Relaxed structures: Fr2TlAlF6

Films of Fr2TlAlF6 with (110) faces were cut to different thicknesses. Each has the bulk's composition, and bare surfaces. Indices refer to the conventional cell of the ordered crystal (Fm-3m). The in-plane lattice was held at the bulk's, and all atoms relaxed.

Fr2TlAlF6 (Fm-3m), relaxed in PBEsol:
{"group": "Fm-3m", "cell": {"a": 9.089}, "sites": [["Al", "4b", 0, 0, 0.5], ["F", "24e", 0, 0, 0.2983], ["Fr", "8c", 0.25, 0.25, 0.25], ["Tl", "4a", 0, 0, 0]]}

Fr2TlAlF6 (Fm-3m), relaxed in r2SCAN+D3(BJ):
{"group": "Fm-3m", "cell": {"a": 9.094}, "sites": [["Al", "4b", 0, 0, 0.5], ["F", "24e", 0, 0, 0.2995], ["Fr", "8c", 0.25, 0.25, 0.25], ["Tl", "4a", 0, 0, 0]]}

The (110) surface of Fr2TlAlF6 (Fm-3m), 6.4 Å film, relaxed in HSE06:
20
Lattice="6.5223 0 0 0 9.2239 0 0 0 18.8062" pbc="T T F"
F 1.944 0 7.001
F 4.578 0 7.001
Fr 0 2.127 7.571
Fr 0 7.097 7.571
Tl 3.261 4.612 7.712
Al 3.261 0 8.191
F 3.261 1.84 8.273
F 3.261 7.383 8.273
F 1.302 4.612 9.24
F 5.22 4.612 9.24
F 1.959 0 9.566
F 4.563 0 9.566
F 0 2.772 10.533
F 0 6.452 10.533
Al 0 4.612 10.615
Tl 0 0 11.095
Fr 3.261 2.485 11.235
Fr 3.261 6.738 11.235
F 1.317 4.612 11.805
F 5.205 4.612 11.805

The (110) surface of Fr2TlAlF6 (Fm-3m), 6.4 Å film, relaxed in PBEsol:
20
Lattice="6.4267 0 0 0 9.0887 0 0 0 18.8062" pbc="T T F"
F 1.893 0 6.962
F 4.534 0 6.962
Fr 0 2.095 7.632
Fr 0 6.994 7.632
Tl 3.213 4.544 7.722
Al 3.213 0 8.15
F 3.213 1.852 8.243
F 3.213 7.236 8.243
F 1.303 4.544 9.279
F 5.124 4.544 9.279
F 1.911 0 9.527
F 4.516 0 9.527
F 0 2.692 10.563
F 0 6.397 10.563
Al 0 4.544 10.656
Tl 0 0 11.084
Fr 3.213 2.449 11.174
Fr 3.213 6.639 11.174
F 1.32 4.544 11.844
F 5.106 4.544 11.844

The (110) surface of Fr2TlAlF6 (Fm-3m), 6.4 Å film, relaxed in r2SCAN:
20
Lattice="6.4597 0 0 0 9.1355 0 0 0 18.8062" pbc="T T F"
F 1.918 0 6.963
F 4.541 0 6.963
Fr 0 2.124 7.595
Fr 0 7.012 7.595
Tl 3.23 4.568 7.732
Al 3.23 0 8.151
F 3.23 1.843 8.248
F 3.23 7.293 8.248
F 1.306 4.568 9.285
F 5.153 4.568 9.285
F 1.924 0 9.521
F 4.536 0 9.521
F 0 2.725 10.558
F 0 6.411 10.558
Al 0 4.568 10.655
Tl 0 0 11.074
Fr 3.23 2.444 11.211
Fr 3.23 6.691 11.211
F 1.312 4.568 11.843
F 5.148 4.568 11.843

The (110) surface of Fr2TlAlF6 (Fm-3m), 6.4 Å film, relaxed in r2SCAN+D3(BJ):
20
Lattice="6.4305 0 0 0 9.0941 0 0 0 18.8062" pbc="T T F"
F 1.907 0 6.956
F 4.524 0 6.956
Fr 0 2.123 7.592
Fr 0 6.972 7.592
Tl 3.215 4.547 7.727
Al 3.215 0 8.147
F 3.215 1.841 8.246
F 3.215 7.253 8.246
F 1.307 4.547 9.294
F 5.124 4.547 9.294
F 1.909 0 9.513
F 4.522 0 9.513
F 0 2.706 10.56
F 0 6.389 10.56
Al 0 4.547 10.66
Tl 0 0 11.079
Fr 3.215 2.425 11.214
Fr 3.215 6.67 11.214
F 1.309 4.547 11.85
F 5.122 4.547 11.85

The (110) surface of Fr2TlAlF6 (Fm-3m), 9.6 Å film, relaxed in HSE06:
30
Lattice="6.5223 0 0 0 9.2239 0 0 0 22.0199" pbc="T T F"
F 1.934 0 6.631
F 4.588 0 6.631
Fr 0 2.048 7.566
Fr 0 7.175 7.566
Al 3.261 0 7.811
F 3.261 1.861 7.904
F 3.261 7.363 7.904
Tl 3.261 4.612 7.968
F 1.969 0 9.154
F 4.553 0 9.154
F 1.315 4.612 9.695
F 5.208 4.612 9.695
Tl 0 0 11.01
Fr 3.261 2.221 11.01
F 0 2.812 11.01
Al 0 4.612 11.01
F 0 6.412 11.01
Fr 3.261 7.003 11.01
F 1.315 4.612 12.325
F 5.208 4.612 12.325
F 1.969 0 12.866
F 4.553 0 12.866
F 3.261 1.861 14.116
Tl 3.261 4.612 14.052
F 3.261 7.363 14.116
Al 3.261 0 14.209
Fr 0 2.048 14.454
Fr 0 7.175 14.454
F 1.934 0 15.389
F 4.588 0 15.389

The (110) surface of Fr2TlAlF6 (Fm-3m), 9.6 Å film, relaxed in PBEsol:
30
Lattice="6.4267 0 0 0 9.0887 0 0 0 22.0199" pbc="T T F"
F 1.876 0 6.664
F 4.551 0 6.664
Fr 0 2.027 7.668
Fr 0 7.061 7.668
Al 3.213 0 7.834
F 3.213 1.867 7.939
F 3.213 7.222 7.939
Tl 3.213 4.544 7.981
F 1.923 0 9.191
F 4.504 0 9.191
F 1.312 4.544 9.69
F 5.115 4.544 9.69
Tl 0 0 11.01
Fr 3.213 2.197 11.01
F 0 2.739 11.01
Al 0 4.544 11.01
F 0 6.35 11.01
Fr 3.213 6.891 11.01
F 1.312 4.544 12.33
F 5.115 4.544 12.33
F 1.923 0 12.829
F 4.504 0 12.829
Tl 3.213 4.544 14.039
F 3.213 1.867 14.081
F 3.213 7.222 14.081
Al 3.213 0 14.185
Fr 0 2.027 14.352
Fr 0 7.061 14.352
F 1.876 0 15.356
F 4.551 0 15.356

The (110) surface of Fr2TlAlF6 (Fm-3m), 9.6 Å film, relaxed in r2SCAN:
30
Lattice="6.4597 0 0 0 9.1355 0 0 0 22.0199" pbc="T T F"
F 1.902 0 6.659
F 4.557 0 6.659
Fr 0 2.06 7.644
Fr 0 7.076 7.644
Al 3.23 0 7.831
F 3.23 1.861 7.931
F 3.23 7.275 7.931
Tl 3.23 4.568 7.969
F 1.944 0 9.178
F 4.516 0 9.178
F 1.309 4.568 9.694
F 5.151 4.568 9.694
Tl 0 0 11.01
Fr 3.23 2.216 11.01
F 0 2.769 11.01
Al 0 4.568 11.01
F 0 6.366 11.01
Fr 3.23 6.92 11.01
F 1.309 4.568 12.326
F 5.151 4.568 12.326
F 1.944 0 12.842
F 4.516 0 12.842
F 3.23 1.861 14.089
Tl 3.23 4.568 14.051
F 3.23 7.275 14.089
Al 3.23 0 14.189
Fr 0 2.06 14.376
Fr 0 7.076 14.376
F 1.902 0 15.361
F 4.557 0 15.361

The (110) surface of Fr2TlAlF6 (Fm-3m), 9.6 Å film, relaxed in r2SCAN+D3(BJ):
30
Lattice="6.4305 0 0 0 9.0941 0 0 0 22.0199" pbc="T T F"
F 1.889 0 6.661
F 4.542 0 6.661
Fr 0 2.062 7.652
Fr 0 7.032 7.652
Al 3.215 0 7.833
F 3.215 1.859 7.935
F 3.215 7.235 7.935
Tl 3.215 4.547 7.963
F 1.931 0 9.179
F 4.499 0 9.179
F 1.306 4.547 9.694
F 5.124 4.547 9.694
Tl 0 0 11.01
Fr 3.215 2.208 11.01
F 0 2.751 11.01
Al 0 4.547 11.01
F 0 6.343 11.01
Fr 3.215 6.886 11.01
F 1.306 4.547 12.326
F 5.124 4.547 12.326
F 1.931 0 12.841
F 4.499 0 12.841
F 3.215 1.859 14.085
Tl 3.215 4.547 14.057
F 3.215 7.235 14.085
Al 3.215 0 14.187
Fr 0 2.062 14.368
Fr 0 7.032 14.368
F 1.889 0 15.359
F 4.542 0 15.359

The (110) surface of Fr2TlAlF6 (Fm-3m), 12.9 Å film, relaxed in HSE06:
40
Lattice="6.5223 0 0 0 9.2239 0 0 0 25.2337" pbc="T T F"
F 1.94 0 6.781
F 4.583 0 6.781
Fr 0 2.08 7.601
Fr 0 7.144 7.601
Tl 3.261 4.612 7.787
Al 3.261 0 7.962
F 3.261 1.853 8.059
F 3.261 7.371 8.059
F 1.967 0 9.318
F 4.555 0 9.318
F 1.307 4.612 9.421
F 5.216 4.612 9.421
F 0 2.792 10.719
Al 0 4.612 10.741
F 0 6.431 10.719
Tl 0 0 11.044
Fr 3.261 2.264 11.102
Fr 3.261 6.96 11.102
F 1.292 4.612 12.018
F 5.23 4.612 12.018
F 1.969 0 13.216
F 4.553 0 13.216
Fr 0 2.348 14.132
Fr 0 6.876 14.132
Tl 3.261 4.612 14.19
Al 3.261 0 14.493
F 3.261 1.82 14.515
F 3.261 7.404 14.515
F 1.954 0 15.813
F 4.568 0 15.813
F 1.294 4.612 15.915
F 5.228 4.612 15.915
F 0 2.759 17.175
F 0 6.465 17.175
Al 0 4.612 17.272
Tl 0 0 17.447
Fr 3.261 2.532 17.633
Fr 3.261 6.692 17.633
F 1.322 4.612 18.453
F 5.201 4.612 18.453

The (110) surface of Fr2TlAlF6 (Fm-3m), 12.9 Å film, relaxed in PBEsol:
40
Lattice="6.4267 0 0 0 9.0887 0 0 0 25.2337" pbc="T T F"
F 1.886 0 6.793
F 4.54 0 6.793
Fr 0 2.049 7.673
Fr 0 7.04 7.673
Tl 3.213 4.544 7.834
Al 3.213 0 7.975
F 3.213 1.861 8.083
F 3.213 7.228 8.083
F 1.918 0 9.337
F 4.509 0 9.337
F 1.311 4.544 9.476
F 5.116 4.544 9.476
F 0 2.718 10.773
Al 0 4.544 10.797
F 0 6.37 10.773
Tl 0 0 11.084
Fr 3.213 2.234 11.101
Fr 3.213 6.854 11.101
F 1.292 4.544 12.084
F 5.135 4.544 12.084
F 1.922 0 13.15
F 4.505 0 13.15
Fr 0 2.31 14.133
Tl 3.213 4.544 14.149
Fr 0 6.779 14.133
Al 3.213 0 14.436
F 3.213 1.826 14.461
F 3.213 7.263 14.461
F 1.903 0 15.758
F 4.524 0 15.758
F 1.296 4.544 15.897
F 5.131 4.544 15.897
F 0 2.684 17.151
F 0 6.405 17.151
Al 0 4.544 17.259
Tl 0 0 17.4
Fr 3.213 2.496 17.56
Fr 3.213 6.593 17.56
F 1.327 4.544 18.44
F 5.1 4.544 18.44

The (110) surface of Fr2TlAlF6 (Fm-3m), 12.9 Å film, relaxed in r2SCAN:
40
Lattice="6.4597 0 0 0 9.1355 0 0 0 25.2337" pbc="T T F"
F 1.912 0 6.781
F 4.548 0 6.781
Fr 0 2.077 7.646
Fr 0 7.059 7.646
Tl 3.23 4.568 7.82
Al 3.23 0 7.961
F 3.23 1.854 8.069
F 3.23 7.281 8.069
F 1.936 0 9.315
F 4.523 0 9.315
F 1.309 4.568 9.464
F 5.151 4.568 9.464
F 0 2.748 10.753
Al 0 4.568 10.782
F 0 6.387 10.753
Tl 0 0 11.056
Fr 3.23 2.247 11.103
Fr 3.23 6.889 11.103
F 1.286 4.568 12.062
F 5.173 4.568 12.062
F 1.944 0 13.171
F 4.516 0 13.171
Fr 0 2.321 14.13
Fr 0 6.814 14.13
Tl 3.23 4.568 14.178
Al 3.23 0 14.452
F 3.23 1.82 14.48
F 3.23 7.316 14.48
F 1.921 0 15.77
F 4.539 0 15.77
F 1.293 4.568 15.918
F 5.166 4.568 15.918
F 0 2.713 17.164
F 0 6.422 17.164
Al 0 4.568 17.273
Tl 0 0 17.414
Fr 3.23 2.491 17.588
Fr 3.23 6.645 17.588
F 1.318 4.568 18.453
F 5.142 4.568 18.453

The (110) surface of Fr2TlAlF6 (Fm-3m), 12.9 Å film, relaxed in r2SCAN+D3(BJ):
40
Lattice="6.4305 0 0 0 9.0941 0 0 0 25.2337" pbc="T T F"
F 1.901 0 6.779
F 4.53 0 6.779
Fr 0 2.079 7.64
Fr 0 7.015 7.64
Tl 3.215 4.547 7.817
Al 3.215 0 7.961
F 3.215 1.851 8.072
F 3.215 7.243 8.072
F 1.924 0 9.314
F 4.506 0 9.314
F 1.31 4.547 9.471
F 5.12 4.547 9.471
F 0 2.731 10.754
Al 0 4.547 10.785
F 0 6.363 10.754
Tl 0 0 11.055
Fr 3.215 2.238 11.108
Fr 3.215 6.856 11.108
F 1.285 4.547 12.065
F 5.146 4.547 12.065
F 1.931 0 13.169
F 4.5 0 13.169
Fr 0 2.309 14.126
Fr 0 6.785 14.126
Tl 3.215 4.547 14.178
Al 3.215 0 14.449
F 3.215 1.816 14.479
F 3.215 7.278 14.479
F 1.905 0 15.763
F 4.525 0 15.763
F 1.291 4.547 15.92
F 5.14 4.547 15.92
F 0 2.696 17.162
F 0 6.398 17.162
Al 0 4.547 17.272
Tl 0 0 17.417
Fr 3.215 2.468 17.593
Fr 3.215 6.626 17.593
F 1.315 4.547 18.455
F 5.116 4.547 18.455
